Relaxed crystal structures

Cu3NiO4 (P4/mmm), relaxed in r2SCAN+U:
{"group": "P4/mmm", "cell": {"a": 2.826, "c": 9.702}, "sites": [["Cu", "1c", 0.5, 0.5, 0], ["Cu", "2g", 0, 0, 0.2635], ["Ni", "1d", 0.5, 0.5, 0.5], ["O", "1b", 0, 0, 0.5], ["O", "1a", 1, 1, 0], ["O", "2h", 0.5, 0.5, 0.2717]]}

Cu3NiO4 (Pmma), relaxed in r2SCAN+U:
{"group": "Pmma", "cell": {"a": 12.588, "b": 3.97, "c": 3.191}, "sites": [["Cu", "2a", 0, 0, 0], ["Cu", "4j", 0.1289, 0.5, 0.3363], ["Ni", "2e", 0.25, 0, 0.7918], ["O", "2b", 0, 0.5, 0], ["O", "4i", 0.1368, 0, 0.2717], ["O", "2f", 0.25, 0.5, 0.6982]]}

Cu3NiO4 (P-1), relaxed in r2SCAN+U:
{"group": "P-1", "cell": {"a": 2.845, "b": 2.974, "c": 10.129, "alpha": 89.18, "beta": 85.48, "gamma": 66.77}, "sites": [["Ni", "1a", 0, 0, 0], ["Cu", "2i", 0.1416, 0.5475, 0.2465], ["Cu", "1f", 0.5, 0, 0.5], ["O", "2i", 0.6498, 0.6286, 0.114], ["O", "2i", 0.6382, 0.4619, 0.3751]]}

Cu3NiO4 (P-1), relaxed in r2SCAN+U:
{"group": "P-1", "cell": {"a": 2.907, "b": 5.388, "c": 10.475, "alpha": 96.48, "beta": 102.65, "gamma": 89.23}, "sites": [["Cu", "1a", 0, 0, 0], ["Cu", "1e", 0.5, 0.5, 0], ["Cu", "2i", 0.3634, 0.2595, 0.2594], ["Cu", "2i", 0.9058, 0.7589, 0.258], ["Ni", "1g", 0, 0.5, 0.5], ["Ni", "1f", 0.5, 0, 0.5], ["O", "2i", 0.573, 0.8383, 0.0851], ["O", "2i", 0.7989, 0.4145, 0.1723], ["O", "2i", 0.9319, 0.1059, 0.3586], ["O", "2i", 0.3953, 0.6621, 0.4043]]}

Cu3NiO4 (P-1), relaxed in r2SCAN+U:
{"group": "P-1", "cell": {"a": 2.907, "b": 5.392, "c": 31.076, "alpha": 86.49, "beta": 93.02, "gamma": 89.82}, "sites": [["Cu", "1a", 0, 0, 0], ["Cu", "1e", 0.5, 0.5, 0], ["Cu", "2i", 0.0691, 0.1746, 0.0864], ["Cu", "2i", 0.5713, 0.6745, 0.0864], ["Cu", "2i", 0.1518, 0.3493, 0.1728], ["Cu", "2i", 0.6575, 0.8489, 0.1727], ["Cu", "2i", 0.2702, 0.5241, 0.2594], ["Cu", "2i", 0.7839, 0.0235, 0.2586], ["Cu", "2i", 0.4585, 0.7009, 0.345], ["Cu", "2i", 0.0035, 0.1981, 0.3437], ["Ni", "2i", -0.0522, 0.8671, 0.4235], ["Ni", "2i", 0.4657, 0.3576, 0.4229], ["Ni", "1f", 0.5, 0, 0.5], ["Ni", "1g", 0, 0.5, 0.5], ["O", "2i", 0.5165, 0.8098, 0.027], ["O", "2i", 0.5525, 0.3647, 0.0594], ["O", "2i", 0.5858, 0.9843, 0.1134], ["O", "2i", 0.6348, 0.5391, 0.1457], ["O", "2i", 0.6688, 0.1588, 0.1999], ["O", "2i", 0.7522, 0.7126, 0.2317], ["O", "2i", 0.7888, 0.3328, 0.2867], ["O", "2i", -0.0524, 0.8805, 0.3157], ["O", "2i", -0.0334, 0.5151, 0.3782], ["O", "2i", 0.4131, 0.0503, 0.3901], ["O", "2i", 0.4785, 0.6753, 0.4598], ["O", "2i", -0.022, 0.1849, 0.4633]]}

Cu3NiO4 (P-1), relaxed in r2SCAN+U:
{"group": "P-1", "cell": {"a": 2.89, "b": 2.914, "c": 50.878, "alpha": 87.04, "beta": 88.31, "gamma": 66.78}, "sites": [["Ni", "1a", 0, 0, 0], ["Ni", "2i", 0.3136, 0.2835, 0.0472], ["Ni", "2i", 0.6262, 0.5664, 0.0945], ["Cu", "2i", 0.8343, 0.062, 0.1435], ["Cu", "2i", 0.2921, 0.4642, 0.1942], ["Cu", "2i", 0.7402, 0.8862, 0.2452], ["Cu", "2i", 0.1921, 0.3075, 0.2961], ["Cu", "2i", 0.6436, 0.7306, 0.3471], ["Cu", "2i", 0.0957, 0.1537, 0.3981], ["Cu", "2i", 0.5478, 0.5769, 0.449], ["Cu", "1b", 0, 0, 0.5], ["O", "2i", 0.6566, 0.642, 0.0236], ["O", "2i", 0.969, 0.9272, 0.0708], ["O", "2i", 0.3073, 0.1738, 0.1173], ["O", "2i", 0.3574, 0.9658, 0.1688], ["O", "2i", 0.2263, -0.0369, 0.2196], ["O", "2i", 0.2538, 0.8098, 0.2707], ["O", "2i", 0.1306, 0.805, 0.3215], ["O", "2i", 0.1566, 0.6563, 0.3726], ["O", "2i", 0.0348, 0.651, 0.4235], ["O", "2i", 0.0607, 0.5027, 0.4746]]}

Cu3NiO4 (P-1), relaxed in r2SCAN+U:
{"group": "P-1", "cell": {"a": 2.85, "b": 5.702, "c": 14.883, "alpha": 81.67, "beta": 88.78, "gamma": 90.09}, "sites": [["Cu", "1a", 0, 0, 0], ["Cu", "1e", 0.5, 0.5, 0], ["Cu", "2i", 0.1036, 0.1543, 0.1761], ["Cu", "2i", 0.6503, 0.655, 0.1746], ["Cu", "2i", 0.4989, 0.3231, 0.3404], ["Cu", "1g", 0, 0.5, 0.5], ["Ni", "2i", 0.0314, 0.8214, 0.3389], ["Ni", "1f", 0.5, 0, 0.5], ["O", "2i", 0.4937, 0.793, 0.0515], ["O", "2i", 0.618, 0.3577, 0.1232], ["O", "2i", 0.5861, 0.9415, 0.2337], ["O", "2i", -0.0058, 0.5203, 0.2831], ["O", "2i", 0.0084, 0.1183, 0.4], ["O", "2i", 0.5086, 0.7009, 0.4388]]}

Cu3NiO4 (P-1), relaxed in r2SCAN+U:
{"group": "P-1", "cell": {"a": 2.847, "b": 5.891, "c": 33.861, "alpha": 86.44, "beta": 89.81, "gamma": 89.96}, "sites": [["Cu", "1a", 0, 0, 0], ["Cu", "1e", 0.5, 0.5, 0], ["Cu", "2i", 0.0024, 0.2097, 0.0749], ["Cu", "2i", 0.5047, 0.7094, 0.0749], ["Cu", "2i", 0.0159, 0.4191, 0.15], ["Cu", "2i", 0.5291, 0.9181, 0.1496], ["Cu", "2i", 0.0795, 0.6283, 0.2243], ["Cu", "2i", 0.6409, 0.1323, 0.2242], ["Cu", "2i", 0.4872, 0.8439, 0.2948], ["Cu", "2i", 0.006, 0.0634, 0.3628], ["Cu", "2i", 0.5024, 0.2816, 0.4314], ["Cu", "1g", 0, 0.5, 0.5], ["Ni", "2i", 0.0215, 0.3424, 0.2941], ["Ni", "2i", 0.5041, 0.5622, 0.3628], ["Ni", "2i", 0.0025, 0.7815, 0.4314], ["Ni", "1f", 0.5, 0, 0.5], ["O", "2i", 0.4995, 0.8015, 0.0191], ["O", "2i", 0.5028, 0.4081, 0.0558], ["O", "2i", 0.5018, 0.011, 0.094], ["O", "2i", 0.517, 0.6171, 0.1306], ["O", "2i", 0.5143, 0.2202, 0.169], ["O", "2i", 0.5865, 0.8256, 0.2051], ["O", "2i", 0.5644, 0.4277, 0.2477], ["O", "2i", -0.0228, 0.0322, 0.2722], ["O", "2i", 0.0027, 0.6498, 0.3188], ["O", "2i", 0.5078, 0.2534, 0.3379], ["O", "2i", 0.5042, 0.8732, 0.3877], ["O", "2i", 0.0033, 0.4711, 0.4064], ["O", "2i", 0.0016, 0.0919, 0.4564], ["O", "2i", 0.5009, 0.6895, 0.4749]]}

Cu3NiO4 (P-1), relaxed in r2SCAN+U:
{"group": "P-1", "cell": {"a": 2.853, "b": 5.714, "c": 44.535, "alpha": 89.01, "beta": 89.36, "gamma": 90.03}, "sites": [["Cu", "1a", 0, 0, 0], ["Cu", "1e", 0.5, 0.5, 0], ["Cu", "2i", -0.0057, 0.2133, 0.0585], ["Cu", "2i", 0.4956, 0.7132, 0.0585], ["Cu", "2i", -0.0043, 0.4266, 0.117], ["Cu", "2i", 0.5002, 0.9265, 0.117], ["Cu", "2i", 0.0221, 0.6396, 0.1755], ["Cu", "2i", 0.5358, 0.1396, 0.1754], ["Cu", "2i", 0.1131, 0.8533, 0.2338], ["Cu", "2i", 0.6629, 0.3534, 0.2333], ["Cu", "2i", 0.518, 0.0775, 0.2881], ["Cu", "2i", 0.029, 0.3082, 0.3408], ["Cu", "2i", 0.5186, 0.5388, 0.3939], ["Cu", "2i", 0.0093, 0.7694, 0.4469], ["Cu", "1f", 0.5, 0, 0.5], ["Ni", "2i", 0.0507, 0.5752, 0.2876], ["Ni", "2i", 0.5272, 0.8071, 0.3407], ["Ni", "2i", 0.0187, 0.0387, 0.3938], ["Ni", "2i", 0.5093, 0.2693, 0.4469], ["Ni", "1g", 0, 0.5, 0.5], ["O", "2i", 0.4969, 0.8097, 0.0166], ["O", "2i", 0.4974, 0.4035, 0.0418], ["O", "2i", 0.4911, 0.023, 0.0751], ["O", "2i", 0.4988, 0.6167, 0.1003], ["O", "2i", 0.4926, 0.2363, 0.1337], ["O", "2i", 0.5252, 0.8296, 0.1587], ["O", "2i", 0.519, 0.4494, 0.1923], ["O", "2i", 0.6241, 0.0392, 0.2165], ["O", "2i", 0.5993, 0.6593, 0.2527], ["O", "2i", 0.0101, 0.2555, 0.2692], ["O", "2i", 0.031, 0.8923, 0.3077], ["O", "2i", 0.5333, 0.4885, 0.3205], ["O", "2i", 0.5247, 0.1277, 0.361], ["O", "2i", 0.0222, 0.7186, 0.3736], ["O", "2i", 0.0151, 0.3586, 0.4141], ["O", "2i", 0.5129, 0.9493, 0.4266], ["O", "2i", 0.5058, 0.5894, 0.4672], ["O", "2i", 0.0036, 0.18, 0.4797]]}

Cu3NiO4 (P-1), relaxed in r2SCAN+U:
{"group": "P-1", "cell": {"a": 2.849, "b": 5.769, "c": 29.458, "alpha": 87.58, "beta": 87.96, "gamma": 90}, "sites": [["Cu", "2i", 0.0245, 0.1223, 0.4559], ["Cu", "2i", 0.0889, 0.3692, 0.3682], ["Cu", "2i", 0.2125, 0.6062, 0.2807], ["Cu", "2i", 0.2067, 0.1149, 0.1197], ["Cu", "2i", 0.2324, 0.8912, 0.7181], ["Cu", "2i", 0.2648, 0.6271, 0.96], ["Cu", "2i", 0.3424, 0.1393, 0.8008], ["Cu", "2i", 0.3972, 0.1329, 0.632], ["Cu", "2i", 0.4733, 0.3769, 0.5437], ["Ni", "2i", 0.1894, 0.3567, 0.1996], ["Ni", "2i", 0.2354, 0.8713, 0.0397], ["Ni", "2i", 0.2951, 0.3847, 0.8799], ["O", "2i", 0.1369, 0.0314, 0.227], ["O", "2i", 0.1843, 0.6826, 0.17], ["O", "2i", 0.2241, 0.5441, 0.0701], ["O", "2i", 0.2463, 0.2002, 0.0099], ["O", "2i", 0.283, 0.057, 0.9103], ["O", "2i", 0.2875, 0.5778, 0.7474], ["O", "2i", 0.3036, 0.7122, 0.8503], ["O", "2i", 0.29, 0.2126, 0.6944], ["O", "2i", 0.4024, 0.8159, 0.656], ["O", "2i", 0.4204, 0.4494, 0.6071], ["O", "2i", 0.4665, 0.0623, 0.5682], ["O", "2i", 0.4845, 0.6935, 0.5199]]}
